Relaxed structures from a DFT study of these cases:
- tricarbonyl(trimethylenemethane)ruthenium adsorbed on a full inhibitor layer of (dimethylamino)trimethylsilane (bound by SiMe3(NMe2) + H* → SiC3H9* + C2H7N; 3.4 per nm²) on amorphous InGaZnO4 with 6.9 OH per nm²
- the reaction O-H* + Ru(tmm)(CO)3 → O-Ru(CO)3(tmm·H)* (Ru(tmm)(CO)3 = tricarbonyl(trimethylenemethane)ruthenium) at a full inhibitor layer of (dimethylamino)trimethylsilane (bound by SiMe3(NMe2) + H* → SiC3H9* + C2H7N; 3.4 per nm²) on amorphous InGaZnO4 with 6.9 OH per nm²
- the reaction Ru(tmm)(CO)3 → Ru(tmm)(CO)2* + CO (Ru(tmm)(CO)3 = tricarbonyl(trimethylenemethane)ruthenium) at a full inhibitor layer of (dimethylamino)trimethylsilane (bound by SiMe3(NMe2) + H* → SiC3H9* + C2H7N; 3.4 per nm²) on amorphous InGaZnO4 with 6.9 OH per nm²
- tricarbonyl(trimethylenemethane)ruthenium adsorbed on a full inhibitor layer of (dimethylamino)trimethylsilane (bound by SiMe3(NMe2) + H* → SiC3H9* + C2H7N; 3.4 per nm²), less one molecule per cell, on amorphous InGaZnO4 with 6.9 OH per nm²
- the reaction O-H* + Ru(tmm)(CO)3 → O-Ru(CO)3(tmm·H)* (Ru(tmm)(CO)3 = tricarbonyl(trimethylenemethane)ruthenium) at a full inhibitor layer of (dimethylamino)trimethylsilane (bound by SiMe3(NMe2) + H* → SiC3H9* + C2H7N; 3.4 per nm²), less one molecule per cell, on amorphous InGaZnO4 with 6.9 OH per nm²
- the reaction Ru(tmm)(CO)3 → Ru(tmm)(CO)2* + CO (Ru(tmm)(CO)3 = tricarbonyl(trimethylenemethane)ruthenium) at a full inhibitor layer of (dimethylamino)trimethylsilane (bound by SiMe3(NMe2) + H* → SiC3H9* + C2H7N; 3.4 per nm²), less one molecule per cell, on amorphous InGaZnO4 with 6.9 OH per nm²

They can include metastable forms and reference structures, such as a clean host or a free molecule. Learned potentials proposed many of the starting structures, and made any amorphous part.

A slab (C19Ga12H52In12O58RuSi4Zn12), relaxed in r2SCAN+rVV10 with the first 49 atoms held:
170
Lattice="10.829 0 0 0.3179 10.7511 0 0 0 32.5" pbc="T T F"
H 6.159 1.301 6.038
H 9.985 6.903 6
O 6.706 1.677 6.732
H 1.831 8.44 6.737
O 10.09 6.826 6.95
O 8.868 9.608 7.05
H 6.772 5.285 7.134
O 2.513 8.651 7.381
H 3.297 10.146 7.561
Zn 3.717 7.121 7.902
Zn 6.086 3.032 8.03
O 6.423 4.947 7.963
O 2.601 5.678 8.016
In 7.698 0.346 8.124
Zn 0.766 6.134 8.088
Ga 9.493 8.29 8.071
O 3.888 10.652 8.162
O 5.386 7.717 8.442
O 4.489 2.702 9.114
O 0.259 7.92 9.051
O 1.716 3.176 9.243
Zn 1.709 9.127 9.236
Ga 4.83 9.322 9.173
O 7.258 2.042 9.269
In 2.622 1.39 9.402
H 9.552 5.044 9.396
O 10.501 5.272 9.447
O 6.345 10.305 9.376
O 8.415 7.617 9.45
In 3.377 4.463 9.578
In 6.727 6.307 9.645
O 9.246 10.389 9.787
O 0.994 0.127 9.881
O 3.435 8.629 10.243
In 5.629 1.426 10.6
O 8.09 4.944 10.619
O 4.987 5.459 10.582
Ga 10.218 0.599 10.681
O 9.913 2.411 10.734
Zn 8.079 2.971 10.749
In 10.23 7.105 10.838
In 7.68 9.351 10.783
In 0.573 3.853 10.89
O 3.678 0.929 11.12
O 2.184 5.177 11.183
Zn 4.381 7.154 11.381
O 6.287 7.765 11.385
O 6.467 2.804 11.964
Zn 2.419 8.977 11.968
O 0.558 8.514 11.876
O 6.58 0.07 11.98
O 1.534 2.353 12.103
O 10.397 5.541 12.21
Zn 5.695 4.578 12.269
Ga 8.676 4.987 12.443
O 9.948 0.35 12.517
O 8.751 8.324 12.458
Ga 2.891 1.191 12.853
O 3.303 7.323 12.901
Ga 7.097 7.561 13.1
Ga 10.259 9.344 13.069
O 8.9 3.304 13.198
O 7.18 5.731 13.217
In 2.319 5.417 13.265
O 3.067 10.104 13.322
In 10.745 2.18 13.436
In 6.544 1.234 13.619
O 4.276 4.613 13.613
O 4.453 1.651 13.858
Zn 4.109 8.605 14.152
O 6.014 8.476 14.27
O 1.633 1.334 14.432
O 0.935 4.033 14.5
Ga 4.724 3.244 14.723
O 1.373 6.525 14.828
O 10.786 9.616 14.806
O 6.597 2.938 15.014
Ga 8.408 3.355 15.007
O 7.424 0.003 15.101
Zn 1.862 10.296 15.145
H 1.868 7.28 15.225
O 9.72 2.085 15.439
O 9.132 4.941 15.529
O 8.377 7.891 15.578
Ga 0.225 5.315 15.738
O 2.819 8.65 15.66
Ga 7.038 9.152 15.679
Zn 9.222 0.283 15.774
H 5.151 5.67 15.933
In 1.494 2.563 16.074
H 3.993 0.434 16.169
O 3.541 3.353 16.17
Zn 10.326 8.405 16.225
H 3.524 4.248 16.529
Ga 8.571 6.363 16.587
H 3.137 8.627 16.568
H 5.403 1.255 16.84
H 5.068 7.192 16.789
C 4.878 6.121 16.895
O 10.399 6.67 16.94
O 1.379 0.672 16.985
H 3.797 6.011 17.044
C 4.483 0.726 17.104
O 0.88 4.224 17.212
O 6.228 9.078 17.287
H 0.535 0.417 17.387
O 10.052 9.994 17.367
H 6.155 3.187 17.479
H 3.827 1.421 17.623
O 7.509 5.926 17.918
Si 5.206 10.013 18.159
Si 5.985 5.511 18.289
H 3.646 8.025 18.304
H 2.758 9.572 18.252
C 5.932 3.655 18.44
H 7.981 1.336 18.5
C 3.65 9.065 18.631
H 1.352 6.879 18.685
H 4.975 3.261 18.786
H 9.634 1.781 18.916
Si 0.882 4.476 18.869
H 7.754 8.618 18.941
H 9.28 3.925 19.01
Si 9.752 10.118 18.994
H 2.831 2.97 19.12
H 6.7 3.334 19.146
H 2.843 5.993 19.051
C 8.807 1.115 19.182
C 1.776 6.056 19.263
H 1.338 2.073 19.391
H 9.228 7.792 19.436
H 9.592 5.564 19.544
C 8.659 8.721 19.538
C 1.834 3.03 19.568
C 9.985 4.548 19.562
H 6.456 0.475 19.721
H 3.543 9.031 19.718
H 1.256 10.704 19.741
C 5.88 10.611 19.797
C 5.587 6.292 19.936
H 5.568 7.381 19.871
H 0.939 8.974 19.885
C 0.493 9.966 19.993
H 8.494 1.377 20.195
H 4.772 0.47 20.251
H 1.671 6.3 20.325
H 4.641 5.957 20.365
H 6.088 9.788 20.483
H 1.963 3.136 20.647
H 9.998 4.199 20.599
H 6.381 6.021 20.639
H 8.376 8.815 20.59
H 11.076 10.097 21.051
H 7.647 3.65 21.176
H 6.224 2.508 21.411
C 6.99 3.127 21.861
O 10.852 2.081 22.284
C 9.812 2.089 22.764
O 7.611 10.005 22.908
C 7.598 0.33 23.148
H 8.546 4.916 23.067
C 6.755 3.697 23.15
Ru 8.074 2.137 23.554
H 5.222 2.247 23.653
C 7.88 4.369 23.723
C 6.013 2.872 24.05
H 7.812 4.727 24.742
H 5.898 3.192 25.079
C 8.639 1.821 25.355
O 8.957 1.662 26.442

A slab (C19Ga12H52In12O58RuSi4Zn12), relaxed in r2SCAN+rVV10 with the first 49 atoms held:
170
Lattice="10.829 0 0 0.3179 10.7511 0 0 0 32.5" pbc="T T F"
H 6.159 1.301 6.038
H 9.985 6.903 6
O 6.706 1.677 6.732
H 1.831 8.44 6.737
O 10.09 6.826 6.95
O 8.868 9.608 7.05
H 6.772 5.285 7.134
O 2.513 8.651 7.381
H 3.297 10.146 7.561
Zn 3.717 7.121 7.902
Zn 6.086 3.032 8.03
O 6.423 4.947 7.963
O 2.601 5.678 8.016
In 7.698 0.346 8.124
Zn 0.766 6.134 8.088
Ga 9.493 8.29 8.071
O 3.888 10.652 8.162
O 5.386 7.717 8.442
O 4.489 2.702 9.114
O 0.259 7.92 9.051
O 1.716 3.176 9.243
Zn 1.709 9.127 9.236
Ga 4.83 9.322 9.173
O 7.258 2.042 9.269
In 2.622 1.39 9.402
H 9.552 5.044 9.396
O 10.501 5.272 9.447
O 6.345 10.305 9.376
O 8.415 7.617 9.45
In 3.377 4.463 9.578
In 6.727 6.307 9.645
O 9.246 10.389 9.787
O 0.994 0.127 9.881
O 3.435 8.629 10.243
In 5.629 1.426 10.6
O 8.09 4.944 10.619
O 4.987 5.459 10.582
Ga 10.218 0.599 10.681
O 9.913 2.411 10.734
Zn 8.079 2.971 10.749
In 10.23 7.105 10.838
In 7.68 9.351 10.783
In 0.573 3.853 10.89
O 3.678 0.929 11.12
O 2.184 5.177 11.183
Zn 4.381 7.154 11.381
O 6.287 7.765 11.385
O 6.467 2.804 11.964
Zn 2.419 8.977 11.968
O 0.558 8.514 11.875
O 6.58 0.07 11.98
O 1.535 2.353 12.102
O 10.396 5.542 12.21
Zn 5.694 4.578 12.27
Ga 8.675 4.987 12.442
O 9.946 0.35 12.516
O 8.751 8.324 12.457
Ga 2.892 1.191 12.853
O 3.303 7.322 12.901
Ga 7.098 7.561 13.101
Ga 10.259 9.344 13.068
O 8.901 3.306 13.2
O 7.18 5.731 13.218
In 2.319 5.415 13.265
O 3.069 10.103 13.321
In 10.744 2.181 13.435
In 6.542 1.233 13.62
O 4.275 4.61 13.616
O 4.452 1.649 13.863
Zn 4.11 8.604 14.151
O 6.014 8.475 14.272
O 1.632 1.334 14.429
O 0.932 4.032 14.499
Ga 4.725 3.243 14.728
O 1.374 6.523 14.828
O 10.788 9.616 14.803
O 6.597 2.936 15.016
Ga 8.407 3.354 15.008
O 7.421 0.002 15.101
Zn 1.866 10.295 15.141
H 1.869 7.278 15.224
O 9.72 2.084 15.438
O 9.128 4.937 15.543
O 8.378 7.893 15.573
Ga 0.225 5.314 15.74
O 2.82 8.648 15.658
Ga 7.037 9.151 15.682
Zn 9.22 0.281 15.767
H 5.153 5.656 15.946
In 1.493 2.561 16.071
H 4.011 0.456 16.195
O 3.541 3.348 16.175
Zn 10.329 8.405 16.222
H 3.519 4.245 16.531
Ga 8.573 6.368 16.591
H 3.14 8.624 16.566
H 5.061 7.187 16.784
H 5.399 1.286 16.899
C 4.876 6.117 16.902
O 10.401 6.671 16.938
O 1.378 0.668 16.982
C 4.485 0.737 17.141
H 3.797 6.003 17.054
O 0.882 4.222 17.21
O 6.226 9.081 17.289
H 0.529 0.409 17.37
O 10.049 9.994 17.361
H 6.303 3.212 17.536
H 3.811 1.412 17.664
O 7.504 5.976 17.931
H 2.754 9.563 18.233
Si 5.205 10.007 18.174
Si 5.99 5.533 18.303
H 3.641 8.017 18.307
H 7.908 1.313 18.491
C 5.963 3.677 18.466
C 3.642 9.06 18.626
H 4.978 3.264 18.69
H 1.392 6.859 18.657
H 9.573 1.81 18.766
H 9.248 3.975 18.949
Si 0.858 4.477 18.869
H 7.763 8.634 18.977
Si 9.751 10.15 18.986
C 8.782 1.143 19.126
H 2.854 5.943 19.069
H 2.792 2.955 19.205
H 1.283 2.055 19.302
H 6.646 3.365 19.262
C 1.784 6.038 19.26
C 9.954 4.568 19.532
H 9.583 5.592 19.528
H 9.246 7.83 19.484
C 1.762 2.998 19.572
C 8.671 8.757 19.567
H 3.52 9.032 19.712
H 1.277 10.729 19.664
H 6.455 0.428 19.776
C 5.87 10.575 19.825
C 5.58 6.316 19.947
H 5.528 7.403 19.874
H 0.919 9.024 19.935
C 0.5 10.032 19.98
H 8.531 1.458 20.141
H 4.768 0.443 20.276
H 1.663 6.303 20.314
H 4.649 5.957 20.392
H 6.051 9.742 20.507
H 9.929 4.201 20.563
H 6.392 6.079 20.641
H 8.394 8.874 20.618
H 1.796 3.052 20.663
H 4.309 3.087 21.025
H 11.099 10.242 21.029
H 5.93 3.716 21.616
C 5.005 3.202 21.846
H 2.98 1.576 22.446
O 1.429 4.964 22.617
C 4.995 2.236 22.899
C 2.421 4.578 23.044
C 3.703 1.726 23.238
H 6.782 3.045 23.825
Ru 4.051 3.884 23.752
C 4.976 5.557 23.855
O 5.557 6.541 23.883
C 5.837 2.549 24.01
H 3.607 1.078 24.101
H 5.791 1.925 24.894
C 3.465 3.806 25.573
O 3.133 3.723 26.664

A slab (C16Ga12H44In12O58RuSi3Zn12), relaxed in r2SCAN+rVV10 with the first 49 atoms held:
158
Lattice="10.829 0 0 0.3179 10.7511 0 0 0 32.5" pbc="T T F"
H 6.159 1.301 6.038
H 9.985 6.903 6
O 6.706 1.677 6.732
H 1.831 8.44 6.737
O 10.09 6.826 6.95
O 8.868 9.608 7.05
H 6.772 5.285 7.134
O 2.513 8.651 7.381
H 3.297 10.146 7.561
Zn 3.717 7.121 7.902
Zn 6.086 3.032 8.03
O 6.423 4.947 7.963
O 2.601 5.678 8.016
In 7.698 0.346 8.124
Zn 0.766 6.134 8.088
Ga 9.493 8.29 8.071
O 3.888 10.652 8.162
O 5.386 7.717 8.442
O 4.489 2.702 9.114
O 0.259 7.92 9.051
O 1.716 3.176 9.243
Zn 1.709 9.127 9.236
Ga 4.83 9.322 9.173
O 7.258 2.042 9.269
In 2.622 1.39 9.402
H 9.552 5.044 9.396
O 10.501 5.272 9.447
O 6.345 10.305 9.376
O 8.415 7.617 9.45
In 3.377 4.463 9.578
In 6.727 6.307 9.645
O 9.246 10.389 9.787
O 0.994 0.127 9.881
O 3.435 8.629 10.243
In 5.629 1.426 10.6
O 8.09 4.944 10.619
O 4.987 5.459 10.582
Ga 10.218 0.599 10.681
O 9.913 2.411 10.734
Zn 8.079 2.971 10.749
In 10.23 7.105 10.838
In 7.68 9.351 10.783
In 0.573 3.853 10.89
O 3.678 0.929 11.12
O 2.184 5.177 11.183
Zn 4.381 7.154 11.381
O 6.287 7.765 11.385
O 6.467 2.804 11.964
Zn 2.419 8.977 11.968
O 0.559 8.51 11.879
O 6.591 0.078 11.967
O 1.542 2.358 12.111
O 10.397 5.538 12.211
Zn 5.676 4.574 12.285
Ga 8.677 4.979 12.441
O 9.958 0.349 12.521
O 8.757 8.315 12.469
Ga 2.896 1.184 12.864
O 3.31 7.317 12.909
Ga 7.094 7.545 13.075
Ga 10.271 9.343 13.081
O 8.903 3.299 13.204
O 7.18 5.718 13.219
In 2.314 5.427 13.277
O 3.053 10.101 13.326
In 10.755 2.184 13.442
In 6.571 1.264 13.593
O 4.26 4.581 13.644
O 4.47 1.623 13.87
O 6.009 8.462 14.213
Zn 4.096 8.607 14.18
O 1.631 1.34 14.444
O 0.953 4.059 14.52
Ga 4.734 3.215 14.745
O 1.361 6.566 14.838
O 10.791 9.609 14.823
O 7.462 0.022 15.032
O 6.61 2.948 15.022
Ga 8.417 3.374 15.015
Zn 1.878 10.304 15.181
H 1.869 7.288 15.272
O 9.745 2.121 15.454
O 9.128 4.972 15.527
Ga 6.959 9.229 15.616
Zn 9.241 0.311 15.738
O 2.857 8.686 15.721
Ga 0.233 5.348 15.758
O 8.29 7.974 15.751
H 5.049 5.765 15.862
In 1.498 2.579 16.084
O 3.624 3.116 16.249
Zn 10.273 8.449 16.279
Ga 8.535 6.367 16.607
H 3.282 8.761 16.584
H 4.876 7.208 16.849
H 3.761 3.85 16.86
C 4.762 6.119 16.859
O 10.359 6.689 16.946
O 1.459 0.695 17.004
H 3.692 5.924 16.996
O 5.769 9.437 16.977
H 5.458 10.347 17.032
O 0.945 4.269 17.222
O 10.013 10.074 17.368
H 0.682 0.421 17.509
H 6.189 3.119 17.591
O 7.414 5.885 17.887
H 6.874 0.443 18.235
Si 5.875 5.5 18.238
H 8.141 1.67 18.283
C 5.824 3.65 18.475
H 4.841 3.245 18.719
C 7.748 0.786 18.795
O 2.945 9.251 18.808
Si 0.853 4.453 18.888
H 7.787 8.28 18.883
Si 9.369 10.21 18.885
H 9.21 4.787 19.038
H 2.416 6.376 18.951
H 1.998 2.213 19.111
H 0.746 6.921 19.082
H 9.658 3.086 19.217
H 9.438 7.769 19.234
H 6.491 3.4 19.305
C 1.444 6.145 19.394
C 8.7 8.556 19.416
C 9.951 4.109 19.467
C 2.015 3.181 19.621
H 3.046 3.541 19.616
H 5.288 7.419 19.683
H 0.117 0.846 19.768
H 7.412 1.107 19.783
C 5.383 6.341 19.827
C 3.233 9.594 19.862
H 4.947 1.174 19.97
H 6.222 9.664 20.125
C 10.698 10.718 20.088
H 4.429 5.969 20.211
H 0.579 9.903 20.247
H 1.562 6.189 20.482
H 8.477 8.547 20.485
H 9.897 4.204 20.556
H 6.142 6.17 20.597
H 1.747 2.998 20.666
C 4.728 1.126 21.029
H 9.936 0.205 21.058
C 5.989 9.666 21.182
H 4.392 2.048 21.487
Ru 3.84 10.079 21.611
C 5.413 0.162 21.832
H 6.391 8.844 21.761
C 2.024 0.321 22.27
C 3.403 8.393 22.397
O 1.203 0.978 22.721
O 3.176 7.376 22.871
C 4.948 0.054 23.181
H 4.623 0.951 23.694
H 5.662 10.016 23.807

A slab (C16Ga12H44In12O58RuSi3Zn12), relaxed in r2SCAN+rVV10 with the first 49 atoms held:
158
Lattice="10.829 0 0 0.3179 10.7511 0 0 0 32.5" pbc="T T F"
H 6.159 1.301 6.038
H 9.985 6.903 6
O 6.706 1.677 6.732
H 1.831 8.44 6.737
O 10.09 6.826 6.95
O 8.868 9.608 7.05
H 6.772 5.285 7.134
O 2.513 8.651 7.381
H 3.297 10.146 7.561
Zn 3.717 7.121 7.902
Zn 6.086 3.032 8.03
O 6.423 4.947 7.963
O 2.601 5.678 8.016
In 7.698 0.346 8.124
Zn 0.766 6.134 8.088
Ga 9.493 8.29 8.071
O 3.888 10.652 8.162
O 5.386 7.717 8.442
O 4.489 2.702 9.114
O 0.259 7.92 9.051
O 1.716 3.176 9.243
Zn 1.709 9.127 9.236
Ga 4.83 9.322 9.173
O 7.258 2.042 9.269
In 2.622 1.39 9.402
H 9.552 5.044 9.396
O 10.501 5.272 9.447
O 6.345 10.305 9.376
O 8.415 7.617 9.45
In 3.377 4.463 9.578
In 6.727 6.307 9.645
O 9.246 10.389 9.787
O 0.994 0.127 9.881
O 3.435 8.629 10.243
In 5.629 1.426 10.6
O 8.09 4.944 10.619
O 4.987 5.459 10.582
Ga 10.218 0.599 10.681
O 9.913 2.411 10.734
Zn 8.079 2.971 10.749
In 10.23 7.105 10.838
In 7.68 9.351 10.783
In 0.573 3.853 10.89
O 3.678 0.929 11.12
O 2.184 5.177 11.183
Zn 4.381 7.154 11.381
O 6.287 7.765 11.385
O 6.467 2.804 11.964
Zn 2.419 8.977 11.968
O 0.56 8.507 11.881
O 6.595 0.082 11.967
O 1.541 2.361 12.114
O 10.395 5.537 12.212
Zn 5.669 4.571 12.287
Ga 8.676 4.976 12.44
O 9.962 0.348 12.523
O 8.761 8.312 12.466
Ga 2.897 1.19 12.864
O 3.307 7.319 12.908
Ga 7.099 7.535 13.067
Ga 10.273 9.342 13.082
O 8.899 3.299 13.211
O 7.177 5.711 13.217
In 2.318 5.426 13.282
O 3.049 10.108 13.321
In 10.754 2.187 13.443
In 6.565 1.273 13.592
O 4.257 4.575 13.647
O 4.466 1.633 13.871
O 6.014 8.462 14.187
Zn 4.099 8.615 14.169
O 1.629 1.343 14.45
O 0.955 4.06 14.525
Ga 4.728 3.218 14.762
O 10.794 9.606 14.827
O 1.387 6.555 14.868
O 7.462 0.027 15.025
O 6.605 2.949 15.041
Ga 8.412 3.38 15.024
Zn 1.893 10.301 15.177
H 1.89 7.273 15.311
O 9.748 2.127 15.453
O 9.118 4.987 15.526
Ga 6.948 9.236 15.591
Zn 9.245 0.315 15.714
O 2.894 8.705 15.741
Ga 0.22 5.346 15.756
H 5.301 5.68 15.837
O 8.277 7.977 15.767
In 1.483 2.57 16.097
O 3.615 3.118 16.268
Zn 10.254 8.458 16.287
H 3.436 8.866 16.526
Ga 8.541 6.373 16.629
H 4.996 7.245 16.571
C 4.893 6.168 16.73
H 3.818 5.967 16.767
O 5.649 9.448 16.842
H 3.813 3.775 16.945
O 1.446 0.678 17.013
O 10.369 6.7 16.955
O 0.823 4.221 17.229
H 5.587 10.35 17.172
O 9.967 10.083 17.365
H 0.638 0.415 17.473
O 7.456 5.867 17.929
H 5.814 3.266 18.022
H 7.626 1.491 18.172
Si 5.872 5.744 18.272
H 9.276 2.071 18.392
H 1.56 6.873 18.631
H 7.218 9.293 18.707
C 8.506 1.422 18.822
C 5.564 3.98 18.812
O 4.858 0.778 18.883
Si 0.86 4.531 18.875
H 2.973 5.84 18.872
Si 9.433 10.406 18.893
H 4.531 3.8 19.126
H 9.214 4.267 19.106
H 2.497 2.633 19.163
C 1.943 6.01 19.182
H 5.338 7.928 19.293
H 8.424 8.198 19.378
C 8.075 9.235 19.385
H 9.73 5.884 19.543
H 0.862 2.17 19.62
C 1.584 2.99 19.65
C 10.004 4.83 19.604
H 6.203 3.747 19.669
C 5.458 6.91 19.672
H 0.932 10.744 19.724
H 8.231 1.834 19.795
C 4.897 0.87 20.024
H 0.321 9.141 20.129
C 10.876 10.199 20.062
H 1.958 6.263 20.246
H 4.548 6.625 20.203
H 6.28 6.915 20.392
H 7.713 9.449 20.396
H 1.821 3.175 20.701
H 10.006 4.537 20.658
H 10.631 10.544 21.07
H 2.726 10.437 21.335
H 4.699 8.96 21.497
Ru 4.876 0.989 21.93
C 4.488 2.861 22.021
O 4.23 3.974 22.097
C 2.781 0.234 22.19
C 6.762 1.115 22.207
C 5.024 9.543 22.35
O 7.89 1.151 22.407
H 2.103 0.962 22.62
H 5.861 9.141 22.907
C 4.079 10.371 23.031
C 4.315 0.472 24.038
H 3.672 1.203 24.512
H 5.139 0.104 24.635

A slab (C16Ga12H44In12O58RuSi3Zn12), relaxed in r2SCAN+rVV10 with the first 49 atoms held:
158
Lattice="10.829 0 0 0.3179 10.7511 0 0 0 32.5" pbc="T T F"
H 6.159 1.301 6.038
H 9.985 6.903 6
O 6.706 1.677 6.732
H 1.831 8.44 6.737
O 10.09 6.826 6.95
O 8.868 9.608 7.05
H 6.772 5.285 7.134
O 2.513 8.651 7.381
H 3.297 10.146 7.561
Zn 3.717 7.121 7.902
Zn 6.086 3.032 8.03
O 6.423 4.947 7.963
O 2.601 5.678 8.016
In 7.698 0.346 8.124
Zn 0.766 6.134 8.088
Ga 9.493 8.29 8.071
O 3.888 10.652 8.162
O 5.386 7.717 8.442
O 4.489 2.702 9.114
O 0.259 7.92 9.051
O 1.716 3.176 9.243
Zn 1.709 9.127 9.236
Ga 4.83 9.322 9.173
O 7.258 2.042 9.269
In 2.622 1.39 9.402
H 9.552 5.044 9.396
O 10.501 5.272 9.447
O 6.345 10.305 9.376
O 8.415 7.617 9.45
In 3.377 4.463 9.578
In 6.727 6.307 9.645
O 9.246 10.389 9.787
O 0.994 0.127 9.881
O 3.435 8.629 10.243
In 5.629 1.426 10.6
O 8.09 4.944 10.619
O 4.987 5.459 10.582
Ga 10.218 0.599 10.681
O 9.913 2.411 10.734
Zn 8.079 2.971 10.749
In 10.23 7.105 10.838
In 7.68 9.351 10.783
In 0.573 3.853 10.89
O 3.678 0.929 11.12
O 2.184 5.177 11.183
Zn 4.381 7.154 11.381
O 6.287 7.765 11.385
O 6.467 2.804 11.964
Zn 2.419 8.977 11.968
O 0.558 8.511 11.879
O 6.591 0.078 11.966
O 1.541 2.359 12.112
O 10.396 5.538 12.21
Zn 5.675 4.574 12.286
Ga 8.676 4.979 12.44
O 9.957 0.349 12.521
O 8.757 8.315 12.469
Ga 2.897 1.184 12.863
O 3.31 7.317 12.909
Ga 7.094 7.544 13.074
Ga 10.27 9.343 13.082
O 8.903 3.3 13.206
O 7.179 5.718 13.218
In 2.314 5.427 13.278
O 3.054 10.102 13.325
In 10.754 2.183 13.442
In 6.572 1.265 13.592
O 4.26 4.582 13.646
O 4.47 1.623 13.869
O 6.009 8.46 14.212
Zn 4.095 8.607 14.179
O 1.63 1.34 14.444
O 0.952 4.059 14.522
Ga 4.733 3.214 14.747
O 1.358 6.567 14.837
O 10.789 9.61 14.825
O 7.463 0.021 15.028
O 6.61 2.946 15.024
Ga 8.416 3.375 15.018
Zn 1.878 10.305 15.18
H 1.867 7.288 15.272
O 9.745 2.122 15.456
O 9.126 4.972 15.534
Ga 6.955 9.232 15.615
Zn 9.241 0.311 15.738
O 2.854 8.686 15.718
Ga 0.233 5.35 15.761
O 8.288 7.98 15.76
H 5.032 5.775 15.877
In 1.496 2.579 16.085
O 3.624 3.11 16.25
Zn 10.272 8.454 16.285
Ga 8.533 6.371 16.611
H 3.28 8.761 16.581
H 3.77 3.831 16.874
C 4.749 6.127 16.877
O 10.359 6.692 16.947
H 4.86 7.216 16.868
O 1.46 0.696 17.005
H 3.68 5.928 17.02
O 5.748 9.458 16.96
H 5.441 10.371 16.994
O 0.948 4.271 17.223
O 10.018 10.081 17.373
H 0.682 0.42 17.509
H 6.17 3.124 17.587
O 7.407 5.9 17.889
H 6.848 0.405 18.224
H 8.093 1.654 18.246
Si 5.872 5.507 18.247
C 5.826 3.656 18.478
H 4.848 3.253 18.746
C 7.717 0.773 18.775
O 2.866 9.207 18.816
Si 0.836 4.436 18.889
H 7.807 8.27 18.905
Si 9.363 10.222 18.885
H 2.417 6.338 19.025
H 1.97 2.188 19.112
H 9.606 3.097 19.091
H 9.204 4.817 19.064
H 0.748 6.903 19.07
H 9.467 7.784 19.247
H 6.51 3.405 19.293
C 9.924 4.085 19.436
C 1.421 6.121 19.42
C 8.719 8.562 19.43
C 1.993 3.158 19.62
H 3.025 3.516 19.605
H 5.281 7.415 19.708
H 0.07 0.911 19.767
H 7.378 1.106 19.758
C 5.386 6.337 19.844
H 4.841 1.159 19.919
C 3.181 9.541 19.865
C 10.358 0.017 20.087
H 6.183 9.679 20.064
H 4.439 5.956 20.234
H 0.579 9.973 20.245
H 9.864 4.082 20.528
H 1.485 6.17 20.512
H 8.503 8.556 20.5
H 6.152 6.168 20.607
H 1.734 2.979 20.668
C 4.646 1.112 20.983
H 9.911 0.242 21.058
C 5.971 9.68 21.126
H 4.293 2.026 21.444
Ru 3.821 10.035 21.599
H 6.407 8.872 21.7
C 5.374 0.171 21.776
C 1.997 0.232 22.304
C 3.462 8.336 22.399
O 1.171 0.863 22.784
O 3.286 7.313 22.882
C 4.942 0.056 23.135
H 4.6 0.945 23.651
H 5.692 10.033 23.756
